Relaxed structures from a DFT study of Mg at the Σ17 (530)[001] symmetric tilt grain boundary in bcc Mo

They can include metastable forms and reference structures, such as a clean host or a free molecule. Learned potentials proposed many of the starting structures, and made any amorphous part.

A slab (1 Mg and 143 Mo atoms), relaxed in r2SCAN with the first 24 atoms held:
144
Lattice="9.4523 0 0 4.7262 9.186 0 0 0 38.2" pbc="T T F"
Mo 6.023 6.921 17.161
Mo 9.173 6.921 17.161
Mo 12.324 6.921 17.161
Mo 4.504 4.785 17.497
Mo 7.655 4.785 17.497
Mo 10.805 4.785 17.497
Mo 2.467 2.535 18.453
Mo 5.617 2.535 18.453
Mo 8.768 2.535 18.453
Mo 0.922 0.34 18.576
Mo 4.073 0.34 18.576
Mo 7.224 0.34 18.576
Mo 3.309 4.919 19.626
Mo 6.46 4.919 19.626
Mo 9.611 4.919 19.626
Mo 4.865 7.111 19.786
Mo 8.016 7.111 19.786
Mo 11.166 7.111 19.786
Mo 2.136 0.156 20.697
Mo 5.287 0.156 20.697
Mo 8.438 0.156 20.697
Mo 3.657 2.296 21.05
Mo 6.808 2.296 21.05
Mo 9.958 2.296 21.05
Mo 4.354 4.058 6.494
Mo 7.505 4.057 6.494
Mo 10.655 4.056 6.493
Mo 2.773 2.101 6.914
Mo 5.924 2.1 6.914
Mo 9.075 2.101 6.913
Mo 5.923 9.107 7.472
Mo 9.073 9.107 7.472
Mo 12.224 9.107 7.472
Mo 4.346 6.979 7.936
Mo 7.496 6.979 7.936
Mo 10.647 6.979 7.935
Mo 2.773 4.778 8.417
Mo 5.923 4.778 8.417
Mo 9.074 4.778 8.417
Mo 4.349 2.586 9.037
Mo 7.5 2.586 9.038
Mo 10.651 2.586 9.038
Mo 2.77 0.433 9.541
Mo 5.921 0.433 9.541
Mo 9.072 0.433 9.541
Mo 5.923 7.447 10.056
Mo 9.073 7.447 10.056
Mo 12.224 7.448 10.056
Mo 4.351 5.302 10.604
Mo 7.501 5.302 10.604
Mo 10.652 5.302 10.604
Mo 2.771 3.144 11.172
Mo 5.922 3.144 11.172
Mo 9.072 3.144 11.172
Mo 1.195 0.974 11.715
Mo 4.346 0.974 11.715
Mo 7.497 0.974 11.715
Mo 4.346 8.009 12.23
Mo 7.497 8.01 12.23
Mo 10.648 8.009 12.23
Mo 5.926 5.856 12.777
Mo 9.077 5.856 12.777
Mo 12.227 5.856 12.777
Mo 4.348 3.685 13.32
Mo 7.499 3.685 13.32
Mo 10.65 3.685 13.32
Mo 2.766 1.529 13.873
Mo 5.916 1.529 13.872
Mo 9.067 1.529 13.872
Mo 5.919 8.548 14.403
Mo 9.07 8.548 14.403
Mo 12.221 8.548 14.403
Mo 4.373 6.406 14.928
Mo 7.524 6.406 14.928
Mo 10.674 6.406 14.928
Mo 2.801 4.208 15.453
Mo 5.952 4.208 15.453
Mo 9.103 4.208 15.453
Mo 1.131 2.083 16.062
Mo 4.282 2.083 16.062
Mo 7.433 2.083 16.062
Mo 7.426 9.074 16.516
Mo 10.576 9.075 16.516
Mo 13.727 9.074 16.516
Mo 5.072 4.44 21.678
Mo 8.223 4.441 21.679
Mo 11.374 4.441 21.679
Mo 9.805 6.641 22.144
Mo 3.502 6.641 22.151
Mo 6.654 6.641 22.15
Mo 5.163 8.763 22.74
Mo 8.313 8.767 22.747
Mo 11.466 8.768 22.746
Mo 2.011 1.773 23.276
Mo 5.162 1.774 23.279
Mo 8.315 1.774 23.278
Mo 3.56 3.916 23.798
Mo 6.712 3.916 23.798
Mo 9.862 3.924 23.797
Mo 5.133 6.084 24.328
Mo 8.284 6.083 24.328
Mo 11.433 6.085 24.329
Mo 6.715 8.244 24.89
Mo 9.865 8.236 24.882
Mo 13.015 8.243 24.89
Mo 3.568 1.223 25.433
Mo 6.716 1.223 25.431
Mo 9.868 1.229 25.417
Mo 1.987 3.374 25.967
Mo 5.136 3.379 25.969
Mo 8.287 3.376 25.971
Mo 3.562 5.529 26.482
Mo 6.712 5.529 26.481
Mo 9.863 5.537 26.504
Mo 5.136 7.701 27.033
Mo 8.294 7.695 27.036
Mo 11.435 7.699 27.039
Mo 1.989 0.668 27.606
Mo 5.141 0.66 27.582
Mo 8.291 0.666 27.604
Mo 3.563 2.828 28.146
Mo 6.71 2.827 28.146
Mo 9.864 2.818 28.145
Mo 11.435 4.988 28.648
Mo 5.134 4.991 28.654
Mo 8.287 4.989 28.65
Mo 6.717 7.131 29.165
Mo 13.015 7.133 29.164
Mo 9.864 7.178 29.229
Mo 0.412 0.144 29.795
Mo 3.553 0.155 29.761
Mo 6.723 0.158 29.768
Mo 5.138 2.3 30.226
Mo 1.977 2.383 30.262
Mo 8.303 2.378 30.261
Mo 3.568 4.492 30.746
Mo 6.708 4.495 30.748
Mo 9.857 4.457 30.75
Mo 8.254 6.593 31.244
Mo 11.478 6.597 31.235
Mo 5.139 6.65 31.263
Mo 6.734 8.614 31.691
Mo 12.998 8.626 31.692
Mg 9.863 8.896 32.119

A slab (1 Mg and 144 Mo atoms), relaxed in r2SCAN with the first 24 atoms held:
145
Lattice="9.4523 0 0 4.7262 9.186 0 0 0 38.2" pbc="T T F"
Mo 6.023 6.921 17.161
Mo 9.173 6.921 17.161
Mo 12.324 6.921 17.161
Mo 4.504 4.785 17.497
Mo 7.655 4.785 17.497
Mo 10.805 4.785 17.497
Mo 2.467 2.535 18.453
Mo 5.617 2.535 18.453
Mo 8.768 2.535 18.453
Mo 0.922 0.34 18.576
Mo 4.073 0.34 18.576
Mo 7.224 0.34 18.576
Mo 3.309 4.919 19.626
Mo 6.46 4.919 19.626
Mo 9.611 4.919 19.626
Mo 4.865 7.111 19.786
Mo 8.016 7.111 19.786
Mo 11.166 7.111 19.786
Mo 2.136 0.156 20.697
Mo 5.287 0.156 20.697
Mo 8.438 0.156 20.697
Mo 3.657 2.296 21.05
Mo 6.808 2.296 21.05
Mo 9.958 2.296 21.05
Mg 9.072 6.509 5.674
Mo 4.35 4.031 6.481
Mo 7.498 4.097 6.48
Mo 10.651 4.098 6.478
Mo 2.793 2.083 6.911
Mo 5.904 2.083 6.909
Mo 9.076 2.117 6.909
Mo 9.069 9.096 7.446
Mo 5.924 9.122 7.462
Mo 12.219 9.123 7.464
Mo 7.452 6.962 7.941
Mo 10.691 6.964 7.943
Mo 4.345 6.979 7.954
Mo 2.776 4.772 8.422
Mo 5.917 4.77 8.423
Mo 9.073 4.774 8.41
Mo 4.348 2.58 9.04
Mo 7.493 2.589 9.03
Mo 10.654 2.59 9.029
Mo 2.765 0.436 9.537
Mo 5.922 0.436 9.537
Mo 9.069 0.441 9.529
Mo 5.917 7.448 10.061
Mo 9.071 7.448 10.061
Mo 12.226 7.449 10.062
Mo 4.349 5.3 10.611
Mo 7.497 5.301 10.609
Mo 10.653 5.301 10.607
Mo 2.769 3.145 11.17
Mo 5.922 3.144 11.171
Mo 9.072 3.145 11.163
Mo 1.194 0.976 11.71
Mo 4.345 0.973 11.715
Mo 7.494 0.976 11.71
Mo 4.346 8.014 12.231
Mo 7.497 8.011 12.229
Mo 10.646 8.01 12.229
Mo 5.925 5.857 12.779
Mo 9.075 5.855 12.778
Mo 12.226 5.857 12.779
Mo 4.347 3.684 13.321
Mo 7.498 3.683 13.319
Mo 10.648 3.684 13.319
Mo 2.764 1.529 13.871
Mo 5.915 1.529 13.871
Mo 9.066 1.531 13.872
Mo 5.918 8.55 14.403
Mo 9.068 8.549 14.402
Mo 12.219 8.55 14.403
Mo 4.372 6.407 14.929
Mo 7.523 6.406 14.927
Mo 10.673 6.406 14.927
Mo 2.801 4.208 15.454
Mo 5.952 4.207 15.454
Mo 9.103 4.209 15.454
Mo 1.13 2.083 16.063
Mo 4.281 2.083 16.062
Mo 7.433 2.084 16.063
Mo 7.425 9.075 16.515
Mo 10.577 9.075 16.515
Mo 13.727 9.075 16.515
Mo 5.074 4.442 21.68
Mo 8.225 4.442 21.68
Mo 11.376 4.442 21.68
Mo 3.503 6.64 22.147
Mo 6.654 6.64 22.147
Mo 9.805 6.64 22.147
Mo 5.165 8.767 22.747
Mo 8.316 8.767 22.747
Mo 11.467 8.767 22.747
Mo 2.012 1.775 23.276
Mo 5.163 1.775 23.276
Mo 8.314 1.775 23.276
Mo 3.562 3.919 23.8
Mo 6.713 3.919 23.8
Mo 9.863 3.919 23.8
Mo 5.134 6.085 24.33
Mo 8.285 6.085 24.33
Mo 11.436 6.085 24.33
Mo 6.717 8.242 24.885
Mo 9.868 8.242 24.885
Mo 13.019 8.242 24.885
Mo 3.568 1.227 25.427
Mo 6.718 1.227 25.427
Mo 9.869 1.227 25.427
Mo 1.988 3.38 25.973
Mo 5.139 3.38 25.973
Mo 8.29 3.38 25.973
Mo 3.563 5.53 26.489
Mo 6.714 5.53 26.489
Mo 9.865 5.53 26.489
Mo 5.138 7.701 27.032
Mo 8.289 7.701 27.032
Mo 11.44 7.701 27.032
Mo 1.992 0.672 27.6
Mo 5.143 0.672 27.6
Mo 8.294 0.672 27.6
Mo 3.564 2.818 28.148
Mo 6.715 2.818 28.148
Mo 9.866 2.818 28.148
Mo 5.138 4.99 28.663
Mo 8.289 4.99 28.663
Mo 11.44 4.99 28.663
Mo 6.717 7.143 29.166
Mo 9.868 7.143 29.166
Mo 13.019 7.143 29.166
Mo 0.415 0.149 29.787
Mo 3.565 0.149 29.787
Mo 6.716 0.149 29.787
Mo 1.987 2.35 30.268
Mo 5.138 2.35 30.268
Mo 8.289 2.35 30.268
Mo 3.565 4.479 30.732
Mo 6.715 4.479 30.732
Mo 9.866 4.479 30.732
Mo 5.141 6.658 31.29
Mo 8.292 6.658 31.29
Mo 11.443 6.658 31.29
Mo 6.722 8.615 31.71
Mo 9.873 8.615 31.71
Mo 13.024 8.615 31.71

A slab (1 Mg and 143 Mo atoms), relaxed in r2SCAN with the first 24 atoms held:
144
Lattice="9.4523 0 0 4.7262 9.186 0 0 0 38.2" pbc="T T F"
Mo 6.023 6.921 17.161
Mo 9.173 6.921 17.161
Mo 12.324 6.921 17.161
Mo 4.504 4.785 17.497
Mo 7.655 4.785 17.497
Mo 10.805 4.785 17.497
Mo 2.467 2.535 18.453
Mo 5.617 2.535 18.453
Mo 8.768 2.535 18.453
Mo 0.922 0.34 18.576
Mo 4.073 0.34 18.576
Mo 7.224 0.34 18.576
Mo 3.309 4.919 19.626
Mo 6.46 4.919 19.626
Mo 9.611 4.919 19.626
Mo 4.865 7.111 19.786
Mo 8.016 7.111 19.786
Mo 11.166 7.111 19.786
Mo 2.136 0.156 20.697
Mo 5.287 0.156 20.697
Mo 8.438 0.156 20.697
Mo 3.657 2.296 21.05
Mo 6.808 2.296 21.05
Mo 9.958 2.296 21.05
Mo 4.353 4.057 6.492
Mo 7.504 4.057 6.492
Mo 10.655 4.057 6.492
Mo 2.773 2.1 6.912
Mo 5.924 2.1 6.912
Mo 9.075 2.1 6.912
Mo 5.922 9.106 7.471
Mo 9.073 9.107 7.471
Mo 12.224 9.107 7.471
Mo 4.345 6.978 7.934
Mo 7.496 6.978 7.934
Mo 10.646 6.978 7.934
Mo 2.772 4.777 8.415
Mo 5.923 4.777 8.415
Mo 9.074 4.777 8.415
Mo 4.348 2.585 9.036
Mo 7.499 2.585 9.036
Mo 10.65 2.585 9.036
Mo 2.769 0.432 9.539
Mo 5.92 0.432 9.539
Mo 9.071 0.432 9.539
Mo 5.922 7.447 10.055
Mo 9.073 7.447 10.055
Mo 12.223 7.447 10.055
Mo 4.35 5.301 10.602
Mo 7.501 5.301 10.602
Mo 10.652 5.301 10.602
Mo 2.77 3.144 11.17
Mo 5.921 3.143 11.17
Mo 9.072 3.144 11.17
Mo 1.195 0.974 11.714
Mo 4.346 0.974 11.714
Mo 7.496 0.974 11.714
Mo 4.346 8.009 12.229
Mo 7.496 8.009 12.229
Mo 10.647 8.009 12.229
Mo 5.925 5.856 12.776
Mo 9.076 5.856 12.776
Mo 12.227 5.856 12.777
Mo 4.348 3.684 13.319
Mo 7.499 3.685 13.319
Mo 10.65 3.684 13.319
Mo 2.765 1.529 13.871
Mo 5.916 1.529 13.871
Mo 9.067 1.529 13.871
Mo 5.919 8.548 14.402
Mo 9.069 8.548 14.402
Mo 12.22 8.548 14.402
Mo 4.372 6.406 14.927
Mo 7.523 6.406 14.927
Mo 10.674 6.406 14.927
Mo 2.802 4.208 15.452
Mo 5.953 4.208 15.452
Mo 9.103 4.209 15.452
Mo 1.131 2.083 16.062
Mo 4.282 2.083 16.062
Mo 7.432 2.083 16.061
Mo 7.426 9.075 16.515
Mo 10.576 9.075 16.515
Mo 13.727 9.075 16.515
Mo 5.073 4.44 21.675
Mo 8.224 4.442 21.682
Mo 11.375 4.443 21.682
Mo 3.502 6.64 22.147
Mo 6.651 6.638 22.147
Mo 9.802 6.639 22.151
Mo 5.163 8.771 22.745
Mo 8.314 8.764 22.745
Mo 11.465 8.764 22.746
Mo 2.012 1.776 23.278
Mo 5.163 1.775 23.271
Mo 8.312 1.774 23.279
Mo 3.561 3.922 23.804
Mo 6.712 3.921 23.804
Mo 9.863 3.916 23.8
Mo 5.134 6.085 24.321
Mo 8.285 6.082 24.338
Mo 11.432 6.081 24.338
Mo 6.716 8.231 24.879
Mo 9.866 8.24 24.885
Mo 13.016 8.232 24.88
Mo 3.567 1.228 25.419
Mo 6.717 1.228 25.421
Mo 9.868 1.23 25.435
Mo 1.98 3.381 25.978
Mo 5.138 3.386 25.973
Mo 8.295 3.382 25.978
Mo 3.559 5.53 26.499
Mo 6.713 5.529 26.499
Mo 9.864 5.523 26.488
Mo 5.138 7.694 27.028
Mo 8.291 7.701 27.032
Mo 11.439 7.701 27.031
Mo 1.994 0.667 27.565
Mo 5.14 0.67 27.591
Mo 8.288 0.666 27.564
Mo 3.558 2.822 28.138
Mo 6.72 2.822 28.138
Mo 9.865 2.847 28.193
Mo 5.137 4.994 28.677
Mo 8.287 4.989 28.676
Mo 11.44 4.992 28.676
Mo 9.866 7.106 29.182
Mo 6.713 7.16 29.165
Mo 13.02 7.162 29.164
Mo 0.413 0.144 29.762
Mo 3.581 0.167 29.752
Mo 6.694 0.169 29.751
Mo 2.078 2.26 30.209
Mo 8.197 2.252 30.216
Mo 5.136 2.386 30.256
Mo 3.536 4.479 30.735
Mo 6.739 4.474 30.734
Mg 9.861 4.383 31.181
Mo 5.14 6.666 31.289
Mo 8.239 6.771 31.291
Mo 11.488 6.774 31.294
Mo 6.677 8.627 31.733
Mo 13.056 8.633 31.727
Mo 9.868 8.669 31.704

A slab (1 Mg and 143 Mo atoms), relaxed in r2SCAN with the first 24 atoms held:
144
Lattice="9.4523 0 0 4.7262 9.186 0 0 0 38.2" pbc="T T F"
Mo 6.023 6.921 17.161
Mo 9.173 6.921 17.161
Mo 12.324 6.921 17.161
Mo 4.504 4.785 17.497
Mo 7.655 4.785 17.497
Mo 10.805 4.785 17.497
Mo 2.467 2.535 18.453
Mo 5.617 2.535 18.453
Mo 8.768 2.535 18.453
Mo 0.922 0.34 18.576
Mo 4.073 0.34 18.576
Mo 7.224 0.34 18.576
Mo 3.309 4.919 19.626
Mo 6.46 4.919 19.626
Mo 9.611 4.919 19.626
Mo 4.865 7.111 19.786
Mo 8.016 7.111 19.786
Mo 11.166 7.111 19.786
Mo 2.136 0.156 20.697
Mo 5.287 0.156 20.697
Mo 8.438 0.156 20.697
Mo 3.657 2.296 21.05
Mo 6.808 2.296 21.05
Mo 9.958 2.296 21.05
Mo 4.354 4.057 6.493
Mo 7.504 4.057 6.493
Mo 10.655 4.057 6.493
Mo 2.773 2.1 6.913
Mo 5.924 2.1 6.913
Mo 9.075 2.1 6.913
Mo 5.922 9.107 7.471
Mo 9.073 9.107 7.472
Mo 12.224 9.107 7.471
Mo 4.345 6.979 7.935
Mo 7.496 6.979 7.935
Mo 10.647 6.979 7.935
Mo 2.772 4.778 8.416
Mo 5.923 4.778 8.416
Mo 9.074 4.778 8.416
Mo 4.349 2.585 9.037
Mo 7.499 2.585 9.037
Mo 10.65 2.585 9.037
Mo 2.77 0.432 9.54
Mo 5.921 0.433 9.54
Mo 9.071 0.433 9.54
Mo 5.922 7.447 10.056
Mo 9.073 7.447 10.056
Mo 12.224 7.447 10.056
Mo 4.35 5.301 10.603
Mo 7.501 5.301 10.603
Mo 10.652 5.301 10.603
Mo 2.771 3.144 11.171
Mo 5.922 3.144 11.171
Mo 9.072 3.144 11.171
Mo 1.195 0.974 11.715
Mo 4.346 0.974 11.715
Mo 7.497 0.974 11.715
Mo 4.346 8.009 12.23
Mo 7.497 8.009 12.23
Mo 10.648 8.009 12.23
Mo 5.926 5.856 12.777
Mo 9.076 5.856 12.777
Mo 12.227 5.856 12.777
Mo 4.348 3.685 13.319
Mo 7.499 3.685 13.319
Mo 10.65 3.685 13.319
Mo 2.766 1.529 13.872
Mo 5.916 1.529 13.873
Mo 9.067 1.529 13.872
Mo 5.919 8.548 14.403
Mo 9.069 8.548 14.402
Mo 12.22 8.548 14.403
Mo 4.373 6.406 14.928
Mo 7.524 6.406 14.927
Mo 10.674 6.406 14.928
Mo 2.802 4.208 15.452
Mo 5.952 4.208 15.453
Mo 9.103 4.208 15.452
Mo 1.131 2.083 16.062
Mo 4.281 2.083 16.062
Mo 7.432 2.083 16.062
Mo 7.426 9.074 16.516
Mo 10.576 9.074 16.517
Mo 13.727 9.074 16.515
Mo 5.073 4.443 21.681
Mo 8.223 4.44 21.679
Mo 11.374 4.44 21.68
Mo 9.803 6.638 22.142
Mo 3.502 6.641 22.151
Mo 6.654 6.643 22.153
Mo 5.163 8.765 22.737
Mo 8.317 8.768 22.751
Mo 11.463 8.768 22.751
Mo 2.012 1.769 23.279
Mo 5.162 1.776 23.28
Mo 8.31 1.771 23.279
Mo 3.563 3.916 23.798
Mo 6.713 3.914 23.798
Mo 9.863 3.919 23.806
Mo 5.133 6.083 24.337
Mo 8.284 6.079 24.326
Mo 11.433 6.08 24.325
Mo 6.715 8.239 24.894
Mo 9.868 8.235 24.876
Mo 13.021 8.241 24.892
Mo 3.566 1.235 25.433
Mo 6.718 1.235 25.434
Mo 9.869 1.221 25.43
Mo 1.987 3.375 25.969
Mo 5.139 3.377 25.983
Mo 8.29 3.376 25.97
Mo 3.563 5.524 26.482
Mo 6.708 5.522 26.483
Mo 9.863 5.537 26.513
Mo 5.14 7.701 27.034
Mo 8.27 7.71 26.994
Mo 11.462 7.706 26.991
Mo 5.142 0.643 27.602
Mo 1.985 0.675 27.601
Mo 8.299 0.674 27.598
Mo 3.563 2.826 28.163
Mo 6.716 2.828 28.163
Mo 9.865 2.802 28.153
Mo 5.137 4.989 28.675
Mo 8.27 4.958 28.656
Mo 11.458 4.958 28.655
Mo 6.737 7.141 29.153
Mo 12.996 7.139 29.154
Mg 9.865 7.161 29.157
Mo 0.413 0.136 29.805
Mo 3.547 0.167 29.798
Mo 6.731 0.165 29.791
Mo 1.981 2.341 30.277
Mo 5.135 2.344 30.289
Mo 8.297 2.337 30.277
Mo 3.58 4.48 30.746
Mo 6.695 4.479 30.743
Mo 9.863 4.516 30.689
Mo 5.138 6.642 31.309
Mo 8.224 6.647 31.327
Mo 11.504 6.641 31.328
Mo 6.711 8.576 31.739
Mo 9.873 8.567 31.655
Mo 13.017 8.585 31.733
